Relaxed structures: amorphous As40Ga10Se32.5Te17.5

A learned potential made each cell by melting and quenching, and set its density. DFT then relaxed only the atoms.

A cell of the glass (32 As, 8 Ga, 26 Se and 14 Te atoms), relaxed in r2SCAN-D3:
80
Lattice="13.3428 0 0 0 13.3428 0 0 0 13.3428" pbc="T T T"
Se 1.337 4.367 0.015
As 11.442 8.155 0.222
Te 9.473 0.052 0.451
Se 0.023 0.793 0.643
Se 11.539 5.865 1.244
As 5.31 12.68 1.221
As 6.377 1.655 1.337
Se 4.746 3.369 1.386
Se 4.918 9.178 1.483
As 13.087 11.886 1.503
As 3.829 7.016 1.581
Te 1.355 8.013 1.604
As 2.217 11.226 1.591
Se 7.422 6.723 1.698
As 0.526 5.546 1.98
Se 3.231 13.314 2.249
Se 8.572 10.431 2.447
Te 10.348 2.105 2.661
As 8.99 5.48 2.914
Ga 6.835 8.829 2.893
Ga 7.884 1.985 3.375
Te 1.168 2.435 3.632
Ga 5.097 4.251 3.573
Se 3.767 6.186 3.857
Se 9.984 7.359 4.159
Te 11.188 13.209 4.183
Ga 9.065 11.676 4.396
Se 7.389 4.138 4.46
Se 7.084 0.079 4.64
Se 6.158 8.768 5.151
Se 13.205 11.091 5.408
As 2.614 1.413 5.531
As 0.554 4.274 5.484
Se 4.527 2.975 5.71
Se 11.533 3.905 5.8
Ga 8.282 8.154 5.862
Ga 10.651 6.064 6.142
Ga 6.06 1.227 6.534
Se 9.26 10.384 6.518
Se 2.988 8.223 6.74
As 12.91 1.125 6.904
Ga 11.663 10.141 6.945
Se 9.571 1.007 7.313
As 1.414 2.697 7.295
Se 8.587 6.303 7.313
As 0.712 12.287 7.447
Te 11.99 7.625 7.742
Te 1.371 6.731 7.915
Se 4.904 13.087 7.97
Te 7.675 2.361 8.406
As 5.329 6.34 8.4
As 3.702 9.653 8.594
As 5.964 8.678 8.826
As 11.417 1.203 8.885
Se 12.383 11.324 8.905
As 11.153 3.676 9.377
As 6.287 0.473 9.847
Se 0.117 4.294 9.83
Te 8.136 11.625 9.854
Se 6.91 5.621 10.118
As 3.503 6.082 10.134
Te 1.455 0.61 10.283
Se 9.701 8.971 10.288
As 2.96 8.445 10.617
Te 4.83 2.785 10.703
As 10.025 6.605 10.719
As 5.383 8.82 11.242
As 12.308 7.37 11.381
As 12.618 0.202 11.759
As 11.049 3.089 11.824
As 5.383 6.385 11.788
As 3.146 1.418 12.12
As 12.731 5.003 12.068
As 4.508 12.681 12.181
Te 12.558 10.96 12.417
As 9.092 8.173 12.477
Se 2.589 11.318 12.537
As 7.717 1.573 12.597
Te 7.862 11.405 12.551
Te 8.819 4.039 12.75

A cell of the glass (32 As, 8 Ga, 26 Se and 14 Te atoms), relaxed in r2SCAN-D3:
80
Lattice="13.3428 0 0 0 13.3428 0 0 0 13.3428" pbc="T T T"
Te 9.882 11.552 0.111
Ga 9.125 7.034 0.383
Se 0.916 8.054 0.546
Se 3.857 10.097 0.482
As 12.737 0.23 0.571
As 4.323 0.184 0.684
Se 9.602 4.66 0.843
As 1.92 5.873 0.765
As 7.338 1.696 1.017
As 11.36 9.477 1.023
As 0.817 2.17 1.191
As 11.999 5.057 1.199
As 7.312 11.047 1.332
As 0.809 11.901 1.783
Se 5.182 1.897 2.131
As 2.475 9.025 2.127
As 4.91 11.594 2.066
Se 9.755 8.313 2.322
As 3.66 6.862 2.362
Se 12.337 3.02 2.482
As 8.949 0.99 2.783
Te 1.761 0.643 3.159
Te 12.18 10.868 3.204
Te 8.205 11.959 3.625
As 1.037 5.144 3.809
As 7.055 6.743 3.873
Se 5.742 8.699 4.161
As 7.796 2.585 4.282
Te 12.068 6.351 4.342
Se 4.033 11.663 4.325
As 2.451 7.026 4.517
Se 5.728 4.942 4.726
As 12.107 0.251 5.046
Ga 6.11 12.533 5.306
Te 2.305 3.484 5.386
Se 9.946 3.246 5.545
Se 6.456 1.499 5.912
Te 8.711 7.462 5.939
As 3.804 5.585 6.054
As 0.503 12.188 6.248
Ga 10.648 5.564 6.324
Se 10.062 12.999 6.259
Ga 5.687 8.982 6.59
As 12.539 2.064 6.793
Te 12.564 10.005 7.104
Se 6.747 11.104 7.209
Se 3.44 9.374 7.397
Se 3.848 0.266 7.471
As 10.145 1.723 7.47
Se 6.89 7.208 7.677
As 0.545 6.352 8.028
Se 0.408 0.419 8.1
Ga 4.443 11.429 8.258
Se 11.515 6.071 8.476
Se 1.077 4.199 9.038
Se 5.221 4.375 8.961
As 0.706 10.135 9.238
As 10.829 11.936 9.682
Ga 4.443 0.576 9.853
Te 8.779 4.724 9.931
Te 3.449 7.875 9.93
Te 7.003 1.118 10.028
As 0.834 7.775 10.06
Ga 3.178 4.045 10.171
As 11.4 0.943 10.421
As 8.848 8.872 10.525
Se 4.283 11.609 10.6
As 6.572 3.57 10.79
As 8.864 11.338 11.03
As 12.504 10.833 11.111
Se 3.125 1.962 11.296
Te 0.381 13.206 11.505
Ga 10.271 3.867 11.854
Se 6.827 8.973 11.892
Se 10.527 7.924 11.959
Te 12.81 4.443 12.069
Te 3.658 5.874 12.071
Se 10.039 1.466 12.271
Se 6.863 6.957 13.072
As 6.684 13.011 13.077

A cell of the glass (32 As, 8 Ga, 26 Se and 14 Te atoms), relaxed in r2SCAN-D3:
80
Lattice="13.3428 0 0 0 13.3428 0 0 0 13.3428" pbc="T T T"
Te 1.846 1.534 0.131
As 3.415 10.968 0.346
Se 12.934 8.447 0.543
As 12.642 1.685 0.808
As 4.846 9.054 1.247
Se 3.316 7.306 1.734
Se 6.723 5.965 2.046
As 1.667 12.03 1.952
As 8.593 8.971 2.141
As 7.428 11.18 2.292
Ga 1.194 8.187 2.37
Se 12.509 3.09 2.721
Te 10.099 13.134 2.807
Te 6.595 2.263 2.89
Se 3.063 3.964 2.958
As 8.898 5.714 3.011
As 12.586 0.709 3.061
Se 3.498 13.112 3.119
As 5.308 10.343 3.309
Se 13.241 6.424 3.377
Te 10.803 9.267 3.479
Se 1.42 10.222 3.58
As 8.878 3.226 3.676
As 4.961 3.711 4.397
Ga 1.655 5.257 4.439
As 2.171 1.24 4.538
Te 6.339 8.408 4.859
As 8.275 6.49 5.268
As 9.89 12.178 5.255
As 11.722 4.606 5.587
Se 7.366 12.628 5.603
Te 2.983 7.171 5.749
As 10.007 8.187 5.744
Se 4.051 1.979 5.856
Se 1.594 12.768 6.055
Se 11.057 0.677 6.206
Se 0.568 3.798 6.159
Te 8.207 3.574 6.251
As 11.991 6.875 6.585
Ga 6.752 10.386 6.611
Te 1.114 9.465 7.247
Se 4.511 10.867 7.187
As 6.761 0.656 7.558
As 10.503 3.67 7.565
As 3.453 5.308 7.57
Te 11.88 10.487 7.623
As 0.787 0.683 7.898
As 11.853 13.03 8.28
As 1.099 5.677 8.355
Se 8.237 9.988 8.394
Te 10.445 6.089 8.59
As 5.136 12.522 8.741
Se 4.849 6.533 9.039
As 8.41 0.055 9.374
As 1.609 7.928 9.361
Se 1.802 12.74 9.64
Se 7.357 3.639 9.727
Se 3.463 2.877 9.831
As 7.019 11.4 9.938
Se 12.879 2.57 10.346
Ga 1.501 4.135 10.342
Ga 5.144 4.522 10.363
Se 12.795 8.222 10.414
As 7.477 1.658 11.067
As 10.654 3.688 11.065
Ga 0.672 0.543 11.39
Se 2.748 9.875 11.658
Te 7.532 7.948 12.013
Ga 0.39 9.858 12.065
Se 1.777 5.491 12.265
Ga 13.048 6.56 12.313
Se 9.499 2.035 12.411
Te 9.279 11.62 12.518
Te 12.445 12.046 12.485
Se 5.113 5.051 12.692
Se 11.069 5.238 12.818
Te 5.047 12.962 13.029
As 7.398 5.476 13.123
As 9.623 9.048 13.177
As 6.788 11.03 13.239

A cell of the glass (32 As, 8 Ga, 26 Se and 14 Te atoms), relaxed in r2SCAN-D3:
80
Lattice="13.3428 0 0 0 13.3428 0 0 0 13.3428" pbc="T T T"
Te 10.095 10.313 0.048
Te 12.633 0.979 0.293
Se 5.239 7.983 0.446
Se 0.423 10.769 0.719
Te 10.741 6.244 0.818
Se 8.14 2.693 1.215
Se 4.626 3.416 1.44
As 1.102 2.464 1.46
As 13.295 8.579 1.537
Te 3.99 10.919 1.714
As 3.933 0.195 1.883
As 11.342 4.092 2.145
Se 8.556 10.014 2.095
As 7.722 0.553 2.267
Te 0.556 4.753 2.936
As 1.754 0.617 3.02
Se 3.337 6.764 3.025
As 1.766 8.511 3.392
As 9.832 1.058 3.545
Se 11.248 12.487 3.494
As 10.426 10.25 3.687
Se 9.916 4.869 3.796
Se 6.488 1.086 4.269
Se 6.748 5.933 4.442
Se 5.093 9.573 4.541
Se 2.916 2.005 4.573
Se 0.126 7.29 4.762
Ga 4.827 7.216 4.907
Ga 0.977 3.192 5.216
As 8.455 0.703 5.596
Se 12.325 1.99 5.564
Ga 10.841 3.833 5.736
Se 9.312 9.864 5.802
Ga 6.814 4.548 6.338
As 3.681 12.03 6.365
Te 6.039 10.842 6.546
As 8.745 2.943 6.588
Te 0.035 11.363 6.637
Se 5.018 3.079 6.734
Ga 1.396 6.711 6.749
Se 11.175 5.863 6.972
Se 3.767 7.025 7.159
Se 1.278 4.354 7.342
As 10.099 11.606 7.285
As 2.271 10.444 7.666
Ga 3.698 4.614 7.886
Se 3.704 0.272 8.23
Se 7.284 6.06 8.252
As 0.371 0.095 8.472
Se 8.053 12.556 8.45
Ga 9.59 5.278 8.685
Te 13.155 7.761 8.71
As 9.552 2.801 8.864
Se 10.357 10.04 9.137
As 2.21 12.188 9.508
Ga 6.484 4.598 10.006
As 12.565 5.456 9.972
Se 7.567 2.451 10.113
Te 4.951 9.492 10.104
As 8.326 10.882 10.147
Se 4.133 4.48 10.253
Te 11.783 12.993 10.288
Te 1.373 2.171 10.364
As 10.404 6.579 10.584
As 3.095 7.682 10.681
As 1.051 9.093 10.678
As 12.289 2.063 11.26
Te 5.333 0.114 11.711
Se 0.557 5.653 11.98
As 6.556 9.035 12.064
As 8.988 12.354 12.068
As 9.834 4.81 12.154
Te 7.313 5.634 12.403
As 12.978 7.808 12.471
As 2.982 0.407 12.926
As 2.547 10.531 12.89
As 2.867 2.919 13.093
As 6.286 3.065 13.076
As 2.949 8.046 13.119
Te 6.661 11.619 13.313

A cell of the glass (32 As, 8 Ga, 26 Se and 14 Te atoms), relaxed in r2SCAN-D3:
80
Lattice="13.3428 0 0 0 13.3428 0 0 0 13.3428" pbc="T T T"
As 6.631 3.987 0.126
As 4.167 4.324 0.164
As 3.356 12.81 0.205
As 12.179 1.897 0.298
Se 1.159 5.625 0.354
As 9.112 12.273 0.719
As 9.002 1.422 0.76
As 6.56 1.592 0.76
Ga 0.91 7.905 1.016
Te 4.68 8.414 1.162
As 7.158 9.205 1.212
As 6.777 11.641 1.343
As 0.419 11.864 1.257
As 10.984 9.662 1.587
Se 0.406 0.88 1.817
Se 3.451 2.97 2.109
As 2.717 11.348 2.144
Te 7.023 5.213 2.392
Ga 1.517 4.739 2.544
Se 10.766 7.477 2.584
Se 12.544 10.797 3.106
Te 12.434 4.011 3.296
Te 9.296 2.159 3.364
Ga 5.406 3.542 3.512
Te 1.179 8.429 3.565
Se 2.787 12.978 3.933
Se 6.813 1.499 4.06
Se 8.782 11.584 4.072
Te 2.783 6.229 4.223
As 9.339 7.858 4.478
Se 5.136 10.202 4.764
Ga 10.073 0.048 4.992
Se 12.414 13.236 5.08
As 4.797 12.499 5.224
As 10.175 10.069 5.293
As 1.48 2.253 5.48
As 0.123 4.308 5.722
Se 4.943 4.039 5.832
Te 8.598 4.228 5.85
Se 10.726 6.653 6.121
As 6.768 2.446 6.54
As 12.195 8.396 6.946
Ga 5.83 9.521 6.939
As 13.225 1.113 7.01
Se 5.578 7.207 6.965
Se 9.164 0.7 7.12
Ga 3.167 2.829 7.075
Se 11.955 3.15 7.236
As 8.691 9.844 7.234
As 3.563 12.318 7.428
As 0.386 6.75 8.068
Se 4.325 1.092 8.319
As 9.018 12.024 8.433
Te 8.665 5.245 8.462
Se 2.003 8.447 8.605
Se 2.893 4.625 8.715
Ga 3.919 6.966 8.654
As 10.552 8.921 8.744
Se 5.185 11.035 8.658
Te 11.513 11.367 8.928
Se 7.043 3.376 9.265
Ga 4.923 4.344 10.037
Te 12.753 6.566 10.493
Se 0.296 0.965 10.598
As 11.658 4.186 10.755
Se 5.015 6.571 10.825
Se 10.091 0.771 10.869
Se 8.156 10.206 10.921
Te 3.889 2.48 11.669
As 8.443 12.559 11.719
As 6.241 0.784 11.76
As 0.273 3.028 11.902
Te 8.379 6.42 11.871
Se 2.249 11.427 11.939
As 12.037 13.282 12.041
Te 2.895 8.903 12.45
As 5.436 11.897 12.568
As 8.882 8.85 12.749
Te 10.548 5.053 12.996
Se 12.446 8.995 13.185

A cell of the glass (32 As, 8 Ga, 26 Se and 14 Te atoms), relaxed in r2SCAN-D3:
80
Lattice="13.3428 0 0 0 13.3428 0 0 0 13.3428" pbc="T T T"
Se 2.662 1.423 0.25
As 4.581 11.971 0.221
Te 13.206 2.473 0.541
Se 6.136 3.581 0.473
Te 10.263 2.933 0.65
Se 10.972 9.337 0.656
As 13.048 13.198 0.662
Se 0.371 6.126 0.776
Ga 3.751 3.524 0.862
As 9.854 5.494 1.014
As 8.702 12.623 0.988
Se 4.08 7.343 1.433
As 7.846 10.403 1.699
As 7.355 6.172 1.797
As 11.807 6.662 2.07
Se 1.449 10.206 2.183
Ga 12.368 10.365 2.3
As 5.497 11.101 2.278
Ga 2.208 6.129 2.41
As 5.69 0.222 2.625
Se 11.676 12.689 2.57
Se 2.955 3.937 3.012
Te 8.199 0.338 3.356
Se 7.052 4.479 3.412
Se 8.088 7.723 3.54
Te 11.517 4.897 3.978
Ga 1.167 9.34 4.377
Se 12.025 9.282 4.584
Te 4.021 0.277 4.654
Se 1.715 6.981 4.686
Te 4.974 8.931 4.814
Ga 12.621 6.904 5.144
As 7.792 5.98 5.169
As 5.064 2.418 5.733
As 1.181 3.722 5.779
Se 9.131 2.637 6.049
Se 10.671 12.418 6.051
Se 0.569 1.411 6.22
Te 5.374 6.6 6.212
Te 1.789 10.819 6.499
As 4.486 10.673 6.73
As 8.348 12.439 6.692
As 10.383 4.486 7.033
As 3.28 3.389 7.123
Se 7.739 10.106 7.153
Se 12.52 6.78 7.531
As 2.452 1.111 7.704
Se 5.784 1.509 7.882
As 0.486 4.777 7.981
Ga 7.91 2.566 8.065
As 11.363 9.9 8.29
As 11.521 12.375 8.348
As 11.996 3.176 8.502
As 4.535 9.172 8.719
Te 8.492 5.12 8.759
As 2.042 8.819 8.765
As 9.053 9.213 8.969
As 9.158 12.602 9.094
Te 1.625 11.168 9.901
Se 8.91 1.439 9.953
Te 1.227 1.506 10.03
As 4.353 11.259 10.079
Se 12.105 9.19 10.429
Se 11.959 4.463 10.518
As 4.022 3.611 10.616
Se 8.459 10.683 10.929
Te 5.923 6.582 11.033
As 9.706 4.181 11.184
As 3.501 1.258 11.332
Se 1.8 7.833 11.338
As 6.295 4.022 11.475
Te 11.499 13.083 11.875
Ga 10.934 10.591 11.99
Se 9.695 6.383 12.152
As 4.326 9.95 12.204
Se 2.663 4.638 12.291
As 1.783 9.987 12.401
Ga 3.802 6.848 12.464
Te 6.72 13.197 12.655
Se 7.469 9.206 13.02
